Relaxed structures from a DFT study of these cases:
- bis(ethylbenzene)molybdenum adsorbed on a full inhibitor layer of pyridine (bound by pyridine → C5H4N* + ½ H2; 4.7 per nm²) on bare W(110)
- the reaction Mo(PhEt)2 → C16H19Mo* + H* (by C-H scission; Mo(PhEt)2 = bis(ethylbenzene)molybdenum) at a full inhibitor layer of pyridine (bound by pyridine → C5H4N* + ½ H2; 4.7 per nm²) on bare W(110)
- the reaction [C5H4N]* + Mo(PhEt)2 → [C5H4N]Mo(PhEt)* + PhEt (Mo(PhEt)2 = bis(ethylbenzene)molybdenum) at a full inhibitor layer of pyridine (bound by pyridine → C5H4N* + ½ H2; 4.7 per nm²) on bare W(110)
- bis(ethylbenzene)molybdenum adsorbed on a full inhibitor layer of pyridine (bound by pyridine → C5H4N* + ½ H2; 4.7 per nm²), less one molecule per cell, on bare W(110)
- the reaction Mo(PhEt)2 → C16H19Mo* + H* (by C-H scission; Mo(PhEt)2 = bis(ethylbenzene)molybdenum) at a full inhibitor layer of pyridine (bound by pyridine → C5H4N* + ½ H2; 4.7 per nm²), less one molecule per cell, on bare W(110)
- the reaction [C5H4N]* + Mo(PhEt)2 → [C5H4N]Mo(PhEt)* + PhEt (Mo(PhEt)2 = bis(ethylbenzene)molybdenum) at a full inhibitor layer of pyridine (bound by pyridine → C5H4N* + ½ H2; 4.7 per nm²), less one molecule per cell, on bare W(110)

They can include metastable forms and reference structures, such as a clean host or a free molecule. Learned potentials proposed many of the starting structures, and made any amorphous part.

A slab (C46H44MoN6W84), relaxed in r2SCAN+rVV10 with the first 42 atoms held:
181
Lattice="12.9382 0 0 -5.9863 11.47 0 0 0 30" pbc="T T F"
W 3.862 0.273 6
W 11.586 0.819 6
W 6.373 1.365 6
W 1.159 1.912 6
W 8.883 2.458 6
W 3.669 3.004 6
W -1.545 3.55 6
W 6.179 4.096 6
W 0.965 4.643 6
W 8.69 5.189 6
W 3.476 5.735 6
W -1.738 6.281 6
W 5.986 6.827 6
W 0.772 7.374 6
W 8.497 7.92 6
W 3.283 8.466 6
W -1.931 9.012 6
W 5.793 9.558 6
W 0.579 10.104 6
W -4.635 10.651 6
W 3.09 11.197 6
W 0 0 8.235
W 7.724 0.546 8.235
W 2.51 1.092 8.235
W 10.235 1.639 8.235
W 5.021 2.185 8.235
W -0.193 2.731 8.235
W 7.531 3.277 8.235
W 2.317 3.823 8.235
W 10.042 4.37 8.235
W 4.828 4.916 8.235
W -0.386 5.462 8.235
W 7.338 6.008 8.235
W 2.124 6.554 8.235
W -3.09 7.101 8.235
W 4.635 7.647 8.235
W -0.579 8.193 8.235
W 7.145 8.739 8.235
W 1.931 9.285 8.235
W -3.283 9.832 8.235
W 4.441 10.378 8.235
W -0.772 10.924 8.235
W 6.368 1.382 10.443
W 1.183 1.893 10.431
W 3.663 3.014 10.449
W 6.206 4.097 10.45
W 3.864 0.261 10.464
W 11.579 0.83 10.495
W 8.888 2.466 10.52
W -1.544 3.544 10.515
W 0.983 4.612 10.454
W 8.712 5.201 10.468
W 3.478 5.736 10.458
W -1.74 6.26 10.499
W 5.974 6.846 10.475
W 0.748 7.352 10.479
W 8.486 7.936 10.471
W 3.265 8.471 10.474
W -1.921 8.984 10.461
W 5.772 9.567 10.451
W 0.582 10.111 10.481
W -4.657 10.643 10.452
W 3.107 11.214 10.491
W 2.525 1.114 12.61
W 5.006 2.178 12.587
W 2.316 3.797 12.644
W 4.829 4.9 12.638
W 2.097 6.574 12.641
W 1.934 9.286 12.642
W -0.738 10.894 12.62
W 7.695 0.576 12.714
W -0.129 2.725 12.679
W 7.522 3.275 12.669
W -0.314 5.431 12.7
W 7.278 5.968 12.682
W -3.164 7.141 12.727
W 4.579 7.631 12.71
W -0.572 8.199 12.662
W 7.07 8.728 12.659
W -3.205 9.89 12.67
W 4.394 10.355 12.658
W -5.964 11.466 12.651
W 10.23 1.64 12.803
W 10.012 4.373 12.804
N 5.895 0.792 14.238
C 6.573 2.067 14.266
N 3.657 5.017 14.35
N -2.572 5.909 14.348
C -1.269 6.51 14.263
C 2.667 10.896 14.271
N 9.879 0.174 14.433
C 3.55 6.455 14.361
N 10.584 3.038 14.49
C -0.983 3.427 14.46
C -4.106 8.755 14.465
N 7.444 8.966 14.676
C -3.799 11.178 14.66
C -3.235 9.834 14.842
C 6.881 10.223 14.83
C -5.24 11.379 14.866
H 2.821 0.531 15.02
Mo 7.676 7 14.974
H 3.468 3.195 15.337
H 1.182 9.732 15.321
H 5.893 10.205 15.264
C 5.433 0.253 15.437
H 0.417 0.775 15.428
C 3.279 4.259 15.428
C -0.792 7.246 15.37
H 0.245 7.561 15.361
H -2.318 9.63 15.371
C 2.124 10.26 15.435
H -0.918 10.708 15.353
C 6.543 2.751 15.531
H 6.985 3.739 15.535
C 9.553 6.105 15.512
H 8.897 2.608 15.632
C 3.03 7.007 15.552
H 2.954 8.084 15.603
C 10.43 0.257 15.693
C 9.901 3.006 15.687
C -0.432 3.926 15.677
H 0.592 4.274 15.655
H 8.916 5.223 15.736
H 11.317 0.874 15.766
H 5.815 5.315 16.008
H 5.292 7.759 15.957
C -1.552 7.338 16.546
C 5.427 0.927 16.608
C 2.782 4.841 16.573
C 2.648 6.233 16.641
C -2.802 6.75 16.633
C 6.048 7.377 16.635
C 5.97 2.236 16.654
C 6.332 5.986 16.688
C 2.72 10.355 16.66
C -1.149 3.932 16.843
C 3.91 11.115 16.787
C 10.46 3.434 16.852
H -4.387 10.8 17.331
H 1.19 2.026 17.384
H 2.516 4.205 17.409
H -1.118 7.821 17.415
H 5.012 0.454 17.488
H 2.258 6.707 17.534
H 2.267 9.894 17.53
H 5.915 2.811 17.569
H -3.36 6.753 17.562
C 6.512 8.204 17.692
H 6.281 9.266 17.663
H 9.877 3.392 17.765
H -0.697 4.298 17.759
H 7.253 4.41 17.848
C 7.03 5.47 17.804
H 4.38 11.259 17.751
H -2.703 9.138 17.914
C -3.663 11.03 18.106
H 12.575 0.24 18.183
C 1.16 1.754 18.445
C -2.704 10.086 18.436
H 11.924 1.843 18.52
C 2.269 0.79 18.762
C -0.208 1.151 18.765
C 7.433 6.291 18.829
C 7.177 7.686 18.783
H 1.302 2.679 19.011
C -1.767 10.357 19.429
C 3.221 1.058 19.746
H 7.96 5.876 19.682
H -1.017 9.618 19.691
H 7.515 9.598 19.664
H -0.279 0.886 19.823
C 7.547 8.546 19.956
C 4.191 0.116 20.077
H 3.197 2.011 20.264
H 8.581 8.341 20.255
H 4.921 0.343 20.846
H 5.585 8.547 20.884
C 6.618 8.313 21.15
H 6.647 7.271 21.475
H 6.905 8.941 21.996

A slab (C38H34MoN6W84), relaxed in r2SCAN+rVV10 with the first 42 atoms held:
163
Lattice="12.9382 0 0 -5.9863 11.47 0 0 0 30" pbc="T T F"
W 3.862 0.273 6
W 11.586 0.819 6
W 6.373 1.365 6
W 1.159 1.912 6
W 8.883 2.458 6
W 3.669 3.004 6
W -1.545 3.55 6
W 6.179 4.096 6
W 0.965 4.643 6
W 8.69 5.189 6
W 3.476 5.735 6
W -1.738 6.281 6
W 5.986 6.827 6
W 0.772 7.374 6
W 8.497 7.92 6
W 3.283 8.466 6
W -1.931 9.012 6
W 5.793 9.558 6
W 0.579 10.104 6
W -4.635 10.651 6
W 3.09 11.197 6
W 0 0 8.235
W 7.724 0.546 8.235
W 2.51 1.092 8.235
W 10.235 1.639 8.235
W 5.021 2.185 8.235
W -0.193 2.731 8.235
W 7.531 3.277 8.235
W 2.317 3.823 8.235
W 10.042 4.37 8.235
W 4.828 4.916 8.235
W -0.386 5.462 8.235
W 7.338 6.008 8.235
W 2.124 6.554 8.235
W -3.09 7.101 8.235
W 4.635 7.647 8.235
W -0.579 8.193 8.235
W 7.145 8.739 8.235
W 1.931 9.285 8.235
W -3.283 9.832 8.235
W 4.441 10.378 8.235
W -0.772 10.924 8.235
W 6.367 1.383 10.442
W 1.185 1.896 10.432
W 3.663 3.014 10.449
W 6.207 4.096 10.449
W 3.864 0.261 10.463
W 11.58 0.83 10.495
W 8.888 2.465 10.522
W -1.543 3.545 10.515
W 0.984 4.613 10.455
W 8.712 5.2 10.468
W 3.479 5.737 10.458
W -1.739 6.261 10.5
W 5.975 6.845 10.474
W 0.748 7.352 10.48
W 8.487 7.936 10.47
W 3.265 8.472 10.475
W -1.921 8.983 10.461
W 5.772 9.568 10.451
W 0.582 10.111 10.481
W -4.657 10.643 10.451
W 3.107 11.215 10.491
W 2.523 1.117 12.608
W 5.005 2.179 12.589
W 2.317 3.799 12.646
W 4.832 4.9 12.635
W 2.095 6.575 12.639
W 1.934 9.29 12.645
W -0.741 10.896 12.617
W 7.691 0.573 12.718
W -0.131 2.728 12.681
W 7.521 3.273 12.674
W -0.314 5.435 12.706
W 7.279 5.966 12.681
W -3.166 7.139 12.727
W 4.578 7.634 12.711
W -0.573 8.203 12.667
W 7.072 8.728 12.656
W -3.206 9.891 12.668
W 4.393 10.357 12.656
W -5.962 11.467 12.651
W 10.23 1.644 12.8
W 10.013 4.375 12.805
N 5.897 0.796 14.236
C 6.57 2.076 14.272
C -1.264 6.516 14.268
C 2.668 10.922 14.282
N 9.89 0.187 14.427
N 3.678 5.032 14.355
N -2.568 5.91 14.35
C 3.558 6.468 14.36
N 10.581 3.043 14.493
C -0.985 3.427 14.465
C -4.107 8.754 14.453
N 7.443 8.957 14.671
C -3.813 11.177 14.664
C -3.243 9.837 14.84
C 6.873 10.212 14.816
C -5.253 11.373 14.866
H 2.804 0.536 15.014
Mo 7.67 6.993 14.97
H 5.884 10.187 15.246
H 3.488 3.209 15.336
C -0.822 7.318 15.345
H 0.213 7.642 15.34
H -0.917 10.703 15.335
C 5.436 0.246 15.43
H 0.407 0.76 15.444
C 3.28 4.27 15.421
H -2.326 9.635 15.368
H 1.193 9.775 15.36
C 6.544 2.745 15.546
C 9.56 6.101 15.515
C 2.977 7.012 15.526
C 2.144 10.288 15.455
H 8.897 2.603 15.632
H 6.983 3.735 15.561
H 2.886 8.087 15.572
C 10.464 0.265 15.676
H 11.355 0.875 15.731
C 9.905 2.99 15.693
C -0.426 3.901 15.688
H 0.595 4.253 15.664
H 8.957 5.209 15.771
H 5.259 7.715 15.946
H 5.8 5.279 16.111
C -1.611 7.468 16.499
C 5.437 0.907 16.609
C 2.738 4.847 16.551
C 2.573 6.234 16.606
C -2.831 6.826 16.603
C 6.046 7.375 16.61
C 5.982 2.216 16.668
C 6.339 5.988 16.732
C 2.769 10.366 16.668
C 3.967 11.116 16.777
C 10.476 3.374 16.867
C -1.13 3.866 16.863
H -1.229 8.039 17.34
H 2.453 4.21 17.379
H 5.028 0.42 17.486
H 2.138 6.704 17.48
H -3.397 6.854 17.524
H 6.36 9.323 17.49
H 2.334 9.898 17.544
H 5.944 2.782 17.59
C 6.57 8.261 17.585
H 4.464 11.249 17.73
H 9.902 3.304 17.783
H -0.67 4.203 17.785
C 7.062 5.536 17.861
H 7.255 4.475 17.977
H -3.545 9.558 18.281
C 7.303 7.813 18.663
C 7.525 6.419 18.809
H -2.952 8.277 19.339
C -3.602 9.155 19.295
C 7.891 8.785 19.645
H 8.075 6.056 19.67
H 7.283 9.693 19.662
H -3.21 9.9 19.99
H 7.859 8.358 20.652
